Relaxed crystal structures

CeRu4B4 (P42/nmc), relaxed in r2SCAN:
{"group": "P4_2/nmc", "origin": 2, "cell": {"a": 5.376, "c": 7.3}, "sites": [["Ce", "2a", 0.75, 0.25, 0.75], ["Ru", "8g", 0.25, 0.507, 0.6112], ["B", "8g", 0.25, 0.0783, 0.9021]]}

CeRu4Si4 (I4/mmm), relaxed in r2SCAN:
{"group": "I4/mmm", "cell": {"a": 4.134, "c": 15.67}, "sites": [["Ce", "2a", 0, 0, 0], ["Ru", "8g", 0, 0.5, 0.1587], ["Si", "4e", 0, 0, 0.4205], ["Si", "4e", 0, 0, 0.2405]]}

CePt4Al4 (I4/mmm), relaxed in r2SCAN:
{"group": "I4/mmm", "cell": {"a": 4.237, "c": 17.225}, "sites": [["Ce", "2a", 0, 0, 0], ["Al", "8g", 0, 0.5, 0.1569], ["Pt", "4e", 0, 0, 0.4219], ["Pt", "4e", 0, 0, 0.2421]]}

CePt4Be4 (P42/nmc), relaxed in r2SCAN:
{"group": "P4_2/nmc", "origin": 2, "cell": {"a": 5.668, "c": 7.865}, "sites": [["Ce", "2a", 0.75, 0.25, 0.75], ["Pt", "8g", 0.25, 0.4941, 0.6153], ["Be", "8g", 0.25, 0.0595, 0.9187]]}

CePt4Al4 (Cmme), relaxed in r2SCAN:
{"group": "Cmme", "cell": {"a": 6.33, "b": 5.865, "c": 16.466}, "sites": [["Ce", "4g", 0, 0.25, 0.2502], ["Al", "4g", 0, 0.25, 0.0057], ["Pt", "8l", 0.25, 0, 0.0917], ["Al", "4g", 0, 0.25, 0.824], ["Pt", "4g", 0, 0.25, 0.6742], ["Al", "8l", 0.25, 0, 0.406], ["Pt", "4g", 0, 0.25, 0.4926]]}

CeV4B4 (Immm), relaxed in r2SCAN:
{"group": "Immm", "cell": {"a": 3.05, "b": 2.962, "c": 22.09}, "sites": [["Ce", "2a", 0, 0, 0], ["V", "4i", 0, 0, 0.3924], ["V", "4j", 0.5, 0, 0.2123], ["B", "4i", 0, 0, 0.1366], ["B", "4j", 0.5, 0, 0.3182]]}

CePt4Al4 (P63/mmc), relaxed in r2SCAN:
{"group": "P6_3/mmc", "cell": {"a": 4.279, "c": 20.085}, "sites": [["Ce", "2c", "1/3", "2/3", 0.25], ["Pt", "4f", "1/3", "2/3", 0.8339], ["Al", "4e", 0, 0, 0.3715], ["Pt", "4f", "1/3", "2/3", 0.4147], ["Al", "4f", "1/3", "2/3", 0.5381]]}

CePt4Al4 (I4/m), relaxed in r2SCAN:
{"group": "I4/m", "cell": {"a": 8.589, "c": 4.683}, "sites": [["Ce", "2b", 0, 0, 0.5], ["Pt", "8h", 0.3281, 0.1921, 0], ["Al", "8h", 0.3837, 0.8971, 0]]}

PtAl (I4/m), relaxed in r2SCAN:
{"group": "I4/m", "cell": {"a": 7.568, "c": 4.619}, "sites": [["Pt", "8h", 0.2276, 0.1236, 0], ["Al", "8h", 0.453, 0.8218, 0]]}
